Relaxed surfaces of Y3VO6 (Cmc21)

Miller indices refer to the conventional cell with roughly a = 8.9 Å, b = 11.2 Å, c = 5.4 Å. A slab's termination, or an adsorbate's site, needn't be the most stable one. Unless it was free, the lattice is the bulk crystal's, which may come from another functional.

A (110) slab (24 O, 4 V and 12 Y atoms, net moment 8 μB), relaxed in r2SCAN with the first 20 atoms held:
40
Lattice="5.4612 0 0 0 7.0896 0 0 0 28.5637" pbc="T T F"
O 4.008 2.916 11.363
Y 2.705 0.886 11.532
O 3.945 6.058 11.818
O 1.214 6.351 12.052
Y 2.457 4.487 12.218
O 1.43 2.465 12.792
V 5.014 2.654 12.944
O 4.008 1.171 13.549
Y 5.187 6.309 13.672
O 4.11 3.979 14.001
O 1.379 4.683 14.563
Y 2.457 2.353 14.892
O 1.277 0.401 15.015
V 2.283 6.008 15.62
O 4.161 6.197 15.771
Y 5.187 4.175 16.346
O 3.945 2.311 16.512
O 1.214 2.604 16.746
Y 5.436 0.686 17.031
O 1.277 5.746 17.2
O 1.469 2.812 7.84
Y 2.261 0.829 8.138
O 1.36 6.003 8.092
V 2.228 4.414 8.539
O 4.045 4.536 8.892
O 3.944 0.811 9.411
Y 5.244 2.739 9.502
O 1.162 1.004 9.947
Y 5.411 6.148 10.065
O 1.249 4.235 10.266
O 3.979 4.427 18.298
Y 2.68 2.514 18.499
O 3.893 0.568 18.617
Y 2.513 5.923 19.061
O 1.214 0.762 19.153
O 1.314 4.125 19.671
V 4.959 4.247 20.025
Y 4.992 0.743 20.426
O 4.091 2.659 20.472
O 4.199 5.85 20.724

A (110) slab with OH added as an adsorbate (1 H, 25 O, 4 V and 12 Y atoms, net moment 7 μB), relaxed in r2SCAN with the first 30 atoms held:
42
Lattice="5.4612 0 0 0 7.0896 0 0 0 28.5637" pbc="T T F"
O 1.469 2.812 6.59
O 1.36 6.003 6.842
Y 2.261 0.829 6.888
V 2.228 4.414 7.289
O 4.045 4.536 7.642
O 3.944 0.811 8.161
Y 5.244 2.739 8.252
O 1.162 1.004 8.697
Y 5.411 6.148 8.815
O 1.249 4.235 9.016
O 4.008 2.916 10.113
Y 2.705 0.886 10.282
O 3.945 6.058 10.568
O 1.214 6.351 10.802
Y 2.457 4.487 10.968
O 1.43 2.465 11.542
V 5.014 2.654 11.694
O 4.008 1.171 12.299
Y 5.187 6.309 12.422
O 4.11 3.979 12.751
O 1.379 4.683 13.313
Y 2.457 2.353 13.642
O 1.277 0.401 13.765
V 2.283 6.008 14.37
O 4.161 6.197 14.521
Y 5.187 4.175 15.096
O 3.945 2.311 15.262
O 1.214 2.604 15.496
Y 5.436 0.686 15.781
O 1.277 5.746 15.95
O 4.002 4.406 17.105
Y 2.693 2.452 17.215
O 3.889 0.511 17.433
O 1.157 0.845 17.684
Y 2.43 6.025 17.937
O 1.253 4.029 18.358
V 4.984 4.238 18.68
Y 5.158 0.687 19.226
O 4.243 2.666 19.188
O 4.325 5.67 19.438
O 1.623 6.801 19.977
H 1.778 6.208 20.715
